Monoclinic Ba4Mo2S5O3 from first principles

This crystal was modelled from Ba2MoO4 (I4/mmm; itself a constructed crystal) by replacing 62.5% of the O by S in an ordered pattern.

The geometry is from r2SCAN (our DFT code, 500 eV cutoff) under symmetry constraints. Single-point runs followed with the hybrid HSE06 (our DFT code). Values from PBEsol (our DFT code) and the machine-learned potential PET-MAD-S 1.6 follow a separate relaxation.

Computing times, on virtual CPUs of a shared AMD EPYC server
Method | k-points | One run
r2SCAN (our DFT code) | 6×6×6 | 2.8 min on 1 CPU
r2SCAN (VASP) | 6×6×6 | not given
PBEsol (our DFT code) | 6×6×6 | 1.7 min on 1 CPU
r2SCAN (our DFT code, second run) | 6×6×6 | 76 s on 1 CPU
HSE06 (our DFT code) | 6×6×6 | 70 s on 12 CPUs
PET-MAD-S 1.6 | n/a | under 1 s on 1 CPU
PBEsol+DMFT (w2dynamics) | 6×6×6 | not given
One run is the wall time to compute the 14-atom cell from scratch, at fixed geometry with those k-points, plus any analysis of its bands, orbitals and charges, which differs between methods. DMFT's k-points and times are for primitive cells, which can have fewer atoms, and one run covers its bands and all the iterations of its loop.

A machine-learned potential finds that this structure, once disturbed, distorts and gains at least 5 meV per atom. The formation energy's elemental references include the S8 molecule. HSE06 tends to make a metal's bands too wide and its moments too large, so a GGA is often nearer to measurement. The density of states is a broadened average over interpolated bands, and can be 20% or more from the value at the Fermi level itself. A review of the runs doubts the band gap, formation energy and density of states from HSE06 (our DFT code), as a missing or small moment may come from starting with too little spin, or none.

The crystal is monoclinic, C2/m (No. 12), with a = 6.105 Å, b = 15.955 Å, c = 6.106 Å, β = 96.5°. Its sites are O 2d (0, 1/2, 1/2), 2a (0, 0, 0), 2b (0, 1/2, 0); S 2c (0, 0, 1/2), 8j (0.256, 0.1593, 0.247); Mo 4i (0.272, 0, 0.229); Ba 8j (0.250, 0.3610, 0.248).

Property | Method and value
Formation energy (eV/atom) | r2SCAN gives −2.033, PBEsol gives −1.884
Volume per atom (Å³) | r2SCAN gives 21.11, PBEsol gives 20.28, PET-MAD-S 1.6 gives 20.94
Bulk modulus (GPa) | PBEsol gives 83, PET-MAD-S 1.6 gives 78
Density of states within 0.4 eV of E_F (states/eV per atom) | r2SCAN gives 0.44, HSE06 gives 0.33, PBEsol gives 0.44
Shear modulus (GPa) | PBEsol gives 42, PET-MAD-S 1.6 gives 42
Debye temperature from elasticity (K) | PBEsol gives 334, PET-MAD-S 1.6 gives 336

It has no band gap in r2SCAN, and the states at the Fermi level are mainly Mo d. It has none in HSE06 either. Dynamical mean-field theory (PBEsol+DMFT in w2dynamics; U = 3.7 eV and J = 0.53 eV on Mo d; a static U of 8 eV on O p and 3 eV on S p) describes the paramagnet at 600 K. Such results depend on U and J, and some true Mott insulators stay metals. The paramagnet is a metal whose quasiparticles are damped, so its mass enhancement is rough. It has a mass enhancement of 2.4 and unscreened d moments of up to 1.2 μB.

At 0 K, PBEsol finds no imaginary vibration at the zone centre.